Relaxed structures from a DFT study of interstitial H near the interface of monoclinic HfO2(001) on amorphous SiO2

They can include metastable forms and reference structures, such as a clean host or a free molecule. Learned potentials proposed many of the starting structures, and made any amorphous part.

A periodic cell (HHf50O178Si39, net moment 1 μB), relaxed in r2SCAN:
268
Lattice="11.4649 0 0 0.1224 11.5557 0 0 0 26.6217" pbc="T T T"
O 3.385 11.319 0.045
O 10.567 1.738 0.093
O 2.495 2.258 0.118
O 0.506 4.111 0.095
O 2.847 8.65 0.091
O 7.902 8.802 0.095
O 1.163 6.746 0.184
O 6.247 4.219 0.284
O 9.64 5.33 0.523
O 0.556 9.329 0.509
O 7.384 0.275 0.611
Hf 5.632 11.405 0.74
O 5.381 7.011 0.832
Hf 3.461 6.779 0.985
Hf 9.967 9.02 0.966
Hf 7.843 4.503 1.264
Hf 9.11 0.759 1.369
Hf 0.699 2.236 1.396
Hf 4.907 3.273 1.45
Hf 0.11 5.608 1.588
Hf 2.387 10.095 1.559
O 3.599 4.832 1.675
Hf 6.805 7.965 1.679
O 1.206 0.333 1.763
O 8.275 2.668 1.783
O 5.888 9.725 1.906
O 10.631 7.38 2.003
O 5.507 1.472 2.395
O 10.123 10.67 2.37
O 7.742 6.166 2.481
O 0.874 3.886 2.584
O 3.302 8.39 2.565
O 10.579 1.733 2.707
O 8.6 8.663 2.721
O 3.905 11.001 2.704
O 6.314 4.019 2.833
O 1.761 6.306 2.761
O 3.456 2.802 3.121
O 10.285 5.126 3.223
O 8.112 0.524 3.263
O 1.251 9.757 3.268
O 5.9 7.59 3.524
Hf 0.226 0.074 3.636
Hf 7.179 2.262 3.7
Hf 2.613 4.605 3.681
Hf 9.499 6.98 3.718
Hf 4.857 9.363 3.745
Hf 3.982 1.062 4.024
Hf 1.786 7.956 4.123
Hf 8.687 10.297 4.091
Hf 10.88 3.332 4.154
Hf 6.33 5.702 4.197
O 1.991 0.713 4.46
O 8.861 3.032 4.516
O 4.33 5.365 4.452
O 6.67 10.027 4.468
O 11.246 7.558 4.555
O 5.879 1.318 5.044
O 10.562 10.577 5.036
O 1.348 3.628 5.107
O 8.232 5.941 5.132
O 3.661 8.25 5.152
O 11.182 1.484 5.331
O 4.388 10.729 5.335
O 6.614 3.794 5.394
O 2.067 6.081 5.394
O 8.969 8.394 5.378
O 3.616 2.09 5.873
O 10.517 4.383 5.949
O 1.379 8.983 5.916
O 8.293 11.314 5.921
O 5.959 6.594 6.06
Hf 1.623 1.733 6.285
Hf 8.498 4.055 6.349
Hf 10.87 8.623 6.339
Hf 6.298 10.962 6.295
Hf 3.927 6.357 6.371
Hf 9.924 0.415 6.701
Hf 5.339 2.756 6.718
Hf 3.124 9.656 6.742
Hf 0.788 5.06 6.779
Hf 7.716 7.348 6.797
O 8.992 2.238 7.134
O 4.381 4.54 7.141
O 6.733 9.124 7.104
O 2.18 11.455 7.067
O 11.33 6.857 7.229
O 10.899 10.276 7.639
O 6.225 1.05 7.661
O 1.668 3.354 7.714
O 8.591 5.652 7.775
O 4.017 7.953 7.761
O 0.118 1.287 7.946
O 4.797 10.518 7.931
O 7.033 3.624 7.999
O 2.456 5.92 8.034
O 9.365 8.192 8.035
O 8.84 0.076 8.513
O 4.28 2.425 8.533
O 2.018 9.294 8.504
O 11.165 4.704 8.618
O 6.68 7.032 8.687
Hf 7.928 1.869 8.904
Hf 5.679 8.806 8.944
Hf 1.105 11.113 8.88
Hf 3.332 4.208 8.973
Hf 10.245 6.512 9.069
Hf 4.717 0.596 9.286
Hf 0.176 2.892 9.37
Hf 7.114 5.203 9.44
Hf 9.393 9.831 9.355
Hf 2.506 7.555 9.453
O 2.724 0.237 9.683
O 7.405 9.53 9.73
O 9.653 2.432 9.872
O 5.106 4.884 9.864
O 0.542 7.099 9.92
O 11.271 10.123 10.202
O 6.604 0.835 10.253
O 2.037 3.17 10.304
O 8.978 5.377 10.407
O 4.441 7.729 10.391
O 0.474 0.988 10.546
O 7.347 3.288 10.538
O 5.149 10.227 10.516
O 2.839 5.598 10.637
O 9.702 7.912 10.732
O 4.331 1.618 11.073
O 2.121 8.843 11.107
O 8.98 10.955 11.136
O 11.267 3.867 11.261
Hf 2.327 1.204 11.533
O 6.725 6.112 11.522
Hf 9.229 3.621 11.593
Hf 4.719 5.915 11.632
Hf 7.072 10.454 11.607
Hf 0.124 8.248 11.711
Hf 6.145 2.191 11.796
Hf 10.764 11.532 11.831
Hf 3.863 9.466 11.902
Hf 1.566 4.587 12.036
Hf 8.424 7.021 12.379
O 7.545 8.755 12.378
O 3.044 11.145 12.37
O 5.019 3.848 12.496
O 1.474 6.878 12.573
O 11.017 9.832 12.711
O 9.653 1.652 12.798
O 2.549 2.885 12.848
O 7.223 0.662 12.881
O 4.017 7.716 13.009
O 0.71 0.659 13.146
O 7.62 3.068 13.053
O 9.368 4.93 13.096
O 5.471 10.496 13.094
O 10.493 7.069 13.183
O 3.299 5.394 13.278
Si 4.006 3.091 13.547
O 4.786 1.585 13.613
Si 8.263 1.7 13.649
Si 2.725 6.886 13.595
O 0.493 4.781 13.667
Si 10.6 5.579 13.946
Si 5.038 0.035 14.247
O 1.609 9.825 14.269
O 8.069 6.916 14.36
Si 0.844 11.294 14.466
O 10.795 11.037 15.044
O 3.882 3.506 15.06
O 2.302 7.403 15.075
O 3.939 11.023 15.101
O 8.216 1.672 15.274
O 6.15 0.238 15.391
O 10.406 5.381 15.547
Si 1.604 8.797 15.538
O 8.949 9.124 15.513
O 1.533 0.417 15.718
Si 8.222 7.674 15.757
O 11.514 8.643 15.937
Si 10.34 9.781 15.978
Si 6.899 1.384 16.231
Si 2.905 11.121 16.322
O 6.008 2.742 16.42
O 6.765 7.865 16.413
Si 4.613 3.584 16.484
O 2.429 9.599 16.698
O 4.782 5.163 16.767
O 9.038 6.925 16.975
Si 10.25 5.865 17.079
O 3.55 2.974 17.526
O 10.205 10.332 17.475
O 3.419 0.322 17.59
O 0.155 6.573 17.573
O 7.21 0.786 17.7
O 4.566 7.711 17.653
Si 6.077 8.32 17.785
Si 4.197 6.148 17.92
O 6.308 9.909 17.876
O 2.618 5.976 18.114
O 9.994 4.708 18.233
Si 3.09 1.701 18.388
O 1.511 1.73 18.701
Si 7.032 11.089 18.714
Si 1.204 6.36 18.775
Si 10.06 10.583 19.048
O 6.643 7.697 19.189
O 4.966 5.661 19.257
O 10.751 0.367 19.424
O 8.467 10.69 19.372
O 1.351 7.707 19.637
O 3.989 1.751 19.716
Si 10.694 4.387 19.695
O 0.645 5.178 19.728
Si 0.38 1.474 19.838
O 10.745 9.366 19.876
O 5.959 11.408 19.876
O 10.997 2.833 19.981
Si 6.131 6.432 20.058
O 7.37 5.451 20.331
O 1.802 10.133 20.423
Si 0.72 8.915 20.477
Si 4.821 0.788 20.703
O 9.78 4.859 20.953
O 1.177 1.007 21.195
O 5.448 6.812 21.494
O 3.793 11.529 21.539
O 5.82 1.684 21.593
Si 8.308 5.016 21.574
Si 2.187 11.235 21.561
O 5.185 4.175 21.965
O 0.519 8.492 22.033
O 7.721 3.599 22.174
Si 6.221 3.005 22.406
Si 5.006 5.676 22.558
O 8.254 6.197 22.71
O 1.717 10.595 22.993
O 3.513 5.796 23.104
Si 0.708 9.354 23.391
O 5.966 5.766 23.861
O 10.735 9.862 23.907
O 6.015 2.557 23.962
Si 7.333 6.591 24.009
O 9.964 0.733 24.332
O 6.99 8.142 24.271
O 1.644 4.761 24.409
O 3.572 1.337 24.491
O 11.348 2.903 24.463
O 8.201 10.36 24.468
Si 3.171 5.21 24.578
O 1.291 8.432 24.585
O 10.616 5.411 24.738
Si 9.717 10.765 24.767
Si 4.752 2.416 24.934
O 3.962 3.83 25.016
Si 0.287 4.331 25.103
Si 11.094 1.496 25.172
O 1.054 0.666 25.299
O 8.106 6.049 25.329
Si 7.195 9.392 25.306
Si 2.612 0.866 25.708
O 3.471 6.249 25.712
Si 9.661 6.221 25.754
O 5.882 10.194 25.757
O 10.147 7.72 25.97
H 2.555 3.089 26.232
Si 1.344 8.237 26.183
O 5.114 1.886 26.436
O 9.898 10.739 26.386

A periodic cell (HHf50O178Si39, charge -1), relaxed in r2SCAN:
268
Lattice="11.4649 0 0 0.1224 11.5557 0 0 0 26.6217" pbc="T T T"
O 10.589 1.71 0.138
O 0.396 4.237 0.108
O 2.89 8.649 0.086
O 7.931 8.835 0.092
O 3.548 11.25 0.12
O 1.197 6.767 0.236
O 6.122 4.177 0.305
O 2.815 2.152 0.462
O 0.593 9.319 0.53
O 7.495 0.251 0.64
O 9.569 5.359 0.552
Hf 5.721 11.411 0.667
O 5.417 7.008 0.8
Hf 3.492 6.77 0.964
Hf 9.986 9.037 0.968
Hf 0.843 2.298 1.177
Hf 7.732 4.502 1.247
Hf 9.182 0.802 1.388
Hf 4.709 3.165 1.361
Hf 2.413 10.112 1.547
Hf 0.103 5.63 1.604
O 3.574 4.864 1.731
Hf 6.806 7.997 1.663
O 1.211 0.33 1.781
O 8.308 2.701 1.799
O 5.844 9.736 1.887
O 10.621 7.394 2.03
O 5.476 1.45 2.371
O 10.14 10.697 2.411
O 7.729 6.177 2.483
O 0.901 3.826 2.556
O 3.288 8.371 2.576
O 8.591 8.693 2.723
O 10.814 1.768 2.756
O 6.28 4.027 2.827
O 1.703 6.301 2.817
O 3.844 10.969 2.82
O 3.516 2.842 3.213
O 8.158 0.578 3.301
O 10.304 5.141 3.254
O 1.246 9.749 3.286
O 5.895 7.599 3.511
Hf 0.221 0.028 3.633
Hf 7.145 2.297 3.672
Hf 2.61 4.619 3.683
Hf 9.474 6.995 3.714
Hf 4.835 9.36 3.75
Hf 3.972 1.059 4.028
Hf 10.857 3.362 4.136
Hf 1.77 7.954 4.124
Hf 8.671 10.324 4.088
Hf 6.312 5.699 4.168
O 1.938 0.797 4.428
O 8.847 3.06 4.505
O 4.313 5.404 4.469
O 6.653 10.057 4.457
O 11.222 7.568 4.573
O 5.865 1.326 5.041
O 1.307 3.641 5.105
O 8.212 5.941 5.132
O 10.549 10.564 5.053
O 3.643 8.256 5.166
O 11.146 1.485 5.35
O 6.592 3.795 5.393
O 2.053 6.084 5.421
O 8.941 8.397 5.381
O 4.374 10.729 5.369
O 3.594 2.062 5.91
O 1.362 8.979 5.936
O 8.281 11.304 5.941
O 10.495 4.387 5.972
O 5.948 6.598 6.063
Hf 1.588 1.747 6.281
Hf 8.478 4.064 6.339
Hf 10.848 8.631 6.337
Hf 6.282 10.969 6.295
Hf 3.919 6.364 6.37
Hf 9.908 0.423 6.701
Hf 5.318 2.757 6.71
Hf 3.106 9.661 6.744
Hf 0.767 5.07 6.779
Hf 7.695 7.35 6.786
O 8.963 2.241 7.132
O 4.358 4.539 7.141
O 6.708 9.127 7.104
O 2.138 11.455 7.053
O 11.309 6.864 7.241
O 6.209 1.058 7.664
O 1.65 3.365 7.719
O 10.88 10.285 7.652
O 8.573 5.66 7.781
O 4.001 7.962 7.773
O 4.78 10.527 7.946
O 0.098 1.3 7.958
O 7.014 3.636 8
O 2.441 5.929 8.048
O 9.346 8.203 8.04
O 8.826 0.089 8.528
O 4.276 2.437 8.549
O 2.006 9.307 8.52
O 11.151 4.715 8.635
O 6.662 7.039 8.695
Hf 7.909 1.878 8.898
Hf 5.663 8.812 8.942
Hf 1.085 11.12 8.876
Hf 3.316 4.214 8.971
Hf 10.228 6.522 9.067
Hf 4.703 0.604 9.284
Hf 0.16 2.901 9.37
Hf 7.099 5.209 9.432
Hf 9.379 9.84 9.352
Hf 2.491 7.561 9.45
O 2.706 0.252 9.678
O 7.391 9.54 9.73
O 9.634 2.446 9.873
O 5.091 4.898 9.864
O 0.526 7.112 9.925
O 11.257 10.127 10.21
O 6.589 0.839 10.256
O 2.021 3.175 10.309
O 8.958 5.388 10.415
O 4.423 7.735 10.4
O 7.328 3.295 10.539
O 5.134 10.231 10.521
O 0.456 0.993 10.551
O 2.822 5.601 10.642
O 9.685 7.919 10.738
O 4.316 1.617 11.082
O 2.106 8.849 11.117
O 8.964 10.958 11.144
O 11.251 3.872 11.269
Hf 2.311 1.207 11.529
O 6.709 6.119 11.533
Hf 9.211 3.63 11.589
Hf 4.705 5.923 11.628
Hf 7.057 10.457 11.604
Hf 0.111 8.256 11.711
Hf 6.13 2.194 11.793
Hf 10.748 11.535 11.831
Hf 3.848 9.469 11.904
Hf 1.554 4.589 12.033
Hf 8.412 7.026 12.372
O 7.529 8.758 12.379
O 3.028 11.15 12.372
O 5.003 3.848 12.492
O 1.459 6.884 12.576
O 11.001 9.838 12.72
O 9.637 1.655 12.801
O 7.205 0.667 12.883
O 2.533 2.886 12.851
O 4.003 7.724 13.018
O 7.604 3.074 13.053
O 9.355 4.932 13.1
O 5.459 10.497 13.095
O 0.69 0.661 13.15
O 10.482 7.072 13.181
O 3.287 5.398 13.276
Si 3.993 3.09 13.542
O 4.77 1.585 13.619
Si 8.246 1.706 13.647
Si 2.712 6.889 13.594
O 0.484 4.785 13.668
Si 10.59 5.583 13.942
Si 5.025 0.035 14.247
O 1.595 9.822 14.269
O 8.065 6.923 14.36
Si 0.827 11.29 14.464
O 3.875 3.515 15.053
O 2.289 7.4 15.078
O 3.928 11.011 15.098
O 10.783 11.034 15.06
O 8.198 1.677 15.272
O 6.135 0.236 15.393
O 10.399 5.384 15.543
Si 1.589 8.793 15.537
O 8.934 9.128 15.535
O 1.523 0.415 15.712
Si 8.213 7.671 15.761
O 11.499 8.634 15.928
Si 10.331 9.776 15.992
Si 6.886 1.382 16.232
Si 2.892 11.116 16.316
O 5.988 2.734 16.428
O 6.754 7.851 16.415
Si 4.596 3.583 16.481
O 2.41 9.597 16.696
O 4.774 5.161 16.763
O 9.029 6.919 16.977
Si 10.246 5.864 17.076
O 3.518 2.973 17.507
O 10.219 10.314 17.495
O 3.409 0.319 17.578
O 0.146 6.579 17.57
O 4.554 7.713 17.644
O 7.211 0.781 17.696
Si 6.066 8.318 17.784
Si 4.189 6.149 17.914
O 6.309 9.906 17.862
O 2.609 5.98 18.096
O 10.001 4.696 18.217
Si 3.069 1.697 18.375
O 1.492 1.717 18.69
Si 7.029 11.083 18.71
Si 1.2 6.367 18.768
Si 10.061 10.575 19.067
O 4.955 5.66 19.248
O 6.62 7.702 19.193
O 10.736 0.369 19.435
O 8.462 10.678 19.369
O 1.35 7.715 19.623
O 3.978 1.753 19.692
Si 10.697 4.385 19.686
O 0.649 5.176 19.713
Si 0.375 1.469 19.847
O 10.749 9.368 19.905
O 5.946 11.401 19.859
O 10.999 2.834 19.979
Si 6.108 6.435 20.066
O 7.358 5.465 20.324
O 1.811 10.137 20.414
Si 0.735 8.915 20.491
Si 4.819 0.801 20.683
O 9.778 4.88 20.923
O 1.184 1.004 21.191
O 5.834 1.726 21.516
O 5.409 6.824 21.484
O 3.801 11.546 21.53
Si 8.311 5.025 21.558
Si 2.196 11.233 21.565
O 5.222 4.207 21.994
O 0.562 8.471 22.04
O 7.744 3.6 22.142
Si 6.244 3.011 22.387
Si 4.995 5.704 22.586
O 8.266 6.206 22.686
O 1.741 10.574 22.981
O 3.498 5.782 23.125
Si 0.751 9.33 23.409
O 6.06 2.49 23.911
O 5.968 5.88 23.863
O 10.774 9.792 23.936
Si 7.37 6.645 23.985
O 7.131 8.22 24.21
O 10.265 0.712 24.388
O 11.163 2.969 24.404
O 1.651 4.678 24.43
O 8.329 10.458 24.494
O 3.594 1.333 24.581
Si 3.174 5.134 24.591
O 1.343 8.401 24.594
O 10.631 5.489 24.741
Si 9.87 10.812 24.804
Si 4.806 2.391 24.913
O 4.089 3.832 24.936
Si 0.243 4.333 25.082
Si 11.362 1.572 25.257
O 8.102 6.078 25.313
Si 7.315 9.454 25.269
O 1.222 0.485 25.406
O 3.463 6.186 25.725
O 5.978 10.232 25.684
Si 9.651 6.232 25.78
Si 2.737 0.91 25.909
H 1.043 2.449 25.963
O 10.154 7.727 26.012
Si 1.384 8.238 26.198
O 5.28 1.825 26.372
O 9.971 10.739 26.432

A periodic cell (HHf50O178Si39, charge -1), relaxed in r2SCAN:
268
Lattice="11.4649 0 0 0.1224 11.5557 0 0 0 26.6217" pbc="T T T"
O 0.359 3.982 0
O 10.461 1.759 0.092
O 1.037 6.861 0.081
O 2.85 8.652 0.123
O 7.866 8.793 0.101
O 3.429 11.335 0.097
O 6.242 4.146 0.326
O 2.755 2.319 0.511
O 9.642 5.324 0.501
O 0.559 9.408 0.485
O 7.42 0.22 0.644
Hf 5.643 11.377 0.729
O 5.28 7.027 0.789
H 2.059 5.139 0.908
Hf 3.297 6.655 0.975
Hf 9.966 8.979 0.972
Hf 0.761 2.227 1.213
Hf 7.846 4.452 1.27
Hf 9.109 0.736 1.396
Hf 4.811 3.205 1.446
Hf 0.269 5.563 1.49
Hf 6.725 7.893 1.619
Hf 2.399 10.098 1.564
O 1.192 0.32 1.79
O 8.342 2.63 1.832
O 5.855 9.692 1.901
O 3.943 4.953 1.999
O 10.681 7.355 1.983
O 5.506 1.435 2.397
O 7.735 6.143 2.447
O 10.132 10.659 2.396
O 0.953 3.74 2.55
O 3.261 8.377 2.603
O 10.809 1.74 2.745
O 8.608 8.63 2.706
O 1.74 6.298 2.841
O 3.889 10.974 2.758
O 6.375 3.966 2.864
O 3.541 2.812 3.238
O 10.357 5.09 3.18
O 8.151 0.509 3.3
O 1.235 9.74 3.286
O 5.874 7.541 3.508
Hf 0.209 0.003 3.654
Hf 7.183 2.247 3.717
Hf 2.678 4.607 3.699
Hf 9.529 6.937 3.653
Hf 4.842 9.319 3.737
Hf 3.987 1.034 4.038
Hf 10.888 3.361 4.132
Hf 1.787 7.943 4.142
Hf 8.674 10.243 4.085
Hf 6.319 5.663 4.171
O 1.948 0.759 4.426
O 8.886 3.02 4.518
O 6.66 10 4.471
O 4.351 5.301 4.598
O 11.236 7.54 4.567
O 10.549 10.53 5.048
O 5.875 1.285 5.06
O 1.327 3.619 5.113
O 8.226 5.904 5.099
O 3.662 8.223 5.187
O 11.16 1.45 5.344
O 4.375 10.7 5.349
O 6.626 3.745 5.42
O 2.08 6.066 5.435
O 8.957 8.364 5.373
O 3.608 2.039 5.92
O 1.37 8.972 5.938
O 8.287 11.275 5.936
O 10.516 4.389 5.951
O 5.974 6.58 6.07
Hf 1.6 1.725 6.282
Hf 8.501 4.044 6.343
Hf 10.856 8.603 6.334
Hf 6.291 10.942 6.292
Hf 3.942 6.334 6.403
Hf 9.91 0.398 6.699
Hf 5.33 2.733 6.729
Hf 3.122 9.637 6.749
Hf 0.79 5.048 6.78
Hf 7.715 7.328 6.773
O 8.985 2.223 7.141
O 6.727 9.104 7.114
O 2.156 11.434 7.057
O 4.4 4.522 7.199
O 11.331 6.844 7.243
O 10.891 10.265 7.647
O 6.225 1.035 7.674
O 1.666 3.344 7.725
O 8.59 5.645 7.771
O 4.016 7.947 7.795
O 4.795 10.507 7.941
O 0.111 1.281 7.955
O 7.037 3.614 8.018
O 9.363 8.183 8.038
O 2.458 5.905 8.064
O 8.838 0.069 8.528
O 2.014 9.284 8.521
O 4.285 2.409 8.563
O 11.157 4.691 8.628
O 6.677 7.017 8.701
Hf 7.925 1.859 8.907
Hf 5.683 8.79 8.946
Hf 1.098 11.101 8.874
Hf 3.333 4.192 8.992
Hf 10.243 6.502 9.064
Hf 4.718 0.579 9.291
Hf 0.172 2.881 9.371
Hf 7.109 5.19 9.437
Hf 9.392 9.82 9.35
Hf 2.507 7.544 9.46
O 2.719 0.227 9.684
O 7.406 9.524 9.735
O 9.649 2.424 9.884
O 5.106 4.872 9.893
O 0.538 7.091 9.93
O 11.268 10.109 10.21
O 6.602 0.823 10.266
O 2.028 3.154 10.319
O 8.969 5.37 10.412
O 4.438 7.715 10.416
O 0.469 0.974 10.546
O 5.148 10.213 10.524
O 7.344 3.277 10.552
O 2.836 5.582 10.658
O 9.695 7.904 10.738
O 4.329 1.602 11.088
O 2.118 8.836 11.121
O 8.976 10.947 11.143
O 11.261 3.863 11.271
Hf 2.323 1.19 11.529
O 6.721 6.104 11.547
Hf 9.223 3.617 11.596
Hf 4.717 5.909 11.646
Hf 7.07 10.447 11.606
Hf 0.122 8.246 11.709
Hf 6.141 2.182 11.802
Hf 10.758 11.525 11.828
Hf 3.861 9.455 11.91
Hf 1.561 4.576 12.042
Hf 8.423 7.017 12.37
O 7.54 8.748 12.38
O 3.043 11.135 12.38
O 5.012 3.835 12.513
O 1.466 6.874 12.581
O 11.015 9.831 12.72
O 9.649 1.643 12.809
O 7.217 0.655 12.892
O 2.539 2.872 12.853
O 4.006 7.72 13.037
O 0.707 0.661 13.14
O 7.616 3.062 13.065
O 9.362 4.929 13.102
O 5.474 10.483 13.102
O 10.492 7.068 13.183
O 3.292 5.392 13.295
O 4.776 1.568 13.625
Si 3.996 3.069 13.55
Si 2.713 6.883 13.606
Si 8.258 1.693 13.655
O 0.487 4.776 13.677
Si 10.597 5.581 13.944
Si 5.034 0.02 14.252
O 1.598 9.827 14.275
O 8.078 6.929 14.361
Si 0.84 11.299 14.459
O 10.79 11.059 15.046
O 3.858 3.481 15.063
O 2.275 7.404 15.085
O 3.939 10.99 15.103
O 8.208 1.664 15.283
O 6.137 0.236 15.404
O 10.402 5.398 15.547
Si 1.582 8.801 15.543
O 8.928 9.159 15.513
O 1.538 0.424 15.705
Si 8.221 7.696 15.75
O 11.489 8.663 15.939
Si 10.323 9.808 15.978
Si 6.887 1.386 16.235
Si 2.9 11.117 16.315
O 6.003 2.751 16.414
O 6.763 7.861 16.413
Si 4.604 3.589 16.475
O 4.763 5.176 16.729
O 2.405 9.605 16.706
O 9.053 6.97 16.971
Si 10.258 5.903 17.07
O 3.553 2.992 17.534
O 10.188 10.365 17.475
O 3.421 0.332 17.571
O 0.168 6.604 17.556
O 4.562 7.719 17.641
O 7.188 0.798 17.712
Si 6.076 8.321 17.784
Si 4.195 6.153 17.897
O 6.32 9.907 17.87
O 2.618 5.99 18.109
O 9.997 4.753 18.226
Si 3.082 1.707 18.372
O 1.498 1.737 18.659
Si 7.018 11.094 18.721
Si 1.212 6.407 18.765
Si 10.053 10.618 19.049
O 4.975 5.643 19.216
O 6.626 7.697 19.192
O 10.731 0.412 19.42
O 8.459 10.711 19.38
O 1.375 7.773 19.595
O 3.967 1.745 19.706
Si 10.695 4.437 19.688
O 0.636 5.247 19.734
Si 0.375 1.515 19.812
O 11.01 2.883 19.943
O 10.761 9.411 19.871
O 5.922 11.385 19.87
Si 6.112 6.422 20.052
O 7.359 5.449 20.314
O 1.813 10.199 20.419
Si 0.746 8.968 20.459
Si 4.814 0.801 20.7
O 9.776 4.888 20.942
O 1.181 1.078 21.167
O 5.854 1.708 21.522
O 5.4 6.795 21.468
O 3.661 0.025 21.571
Si 8.301 5.032 21.562
Si 2.172 11.306 21.567
O 5.195 4.171 21.971
O 0.567 8.524 22.009
O 7.734 3.61 22.16
Si 6.237 3.002 22.393
Si 4.98 5.67 22.565
O 8.246 6.226 22.674
O 1.634 10.7 22.986
O 3.485 5.769 23.101
Si 0.707 9.392 23.371
O 5.965 5.804 23.838
O 6.053 2.481 23.92
O 10.703 9.779 23.896
Si 7.341 6.608 23.99
O 7.016 8.161 24.249
O 10.097 0.648 24.317
O 11.148 2.934 24.362
O 1.67 4.584 24.384
O 8.216 10.379 24.484
O 3.535 1.436 24.602
Si 3.165 5.139 24.579
O 1.366 8.532 24.557
O 10.673 5.492 24.711
Si 9.746 10.721 24.789
Si 4.809 2.433 24.939
O 4.142 3.894 24.961
Si 0.248 4.302 25.023
Si 11.056 1.57 25.192
O 8.119 6.026 25.282
Si 7.205 9.396 25.306
O 1.113 1.071 25.643
O 3.388 6.229 25.684
Si 9.665 6.224 25.749
O 5.888 10.204 25.73
Si 2.744 1.109 25.987
O 10.073 7.752 25.951
Si 1.358 8.333 26.156
O 5.22 1.834 26.402
O 9.904 10.718 26.403
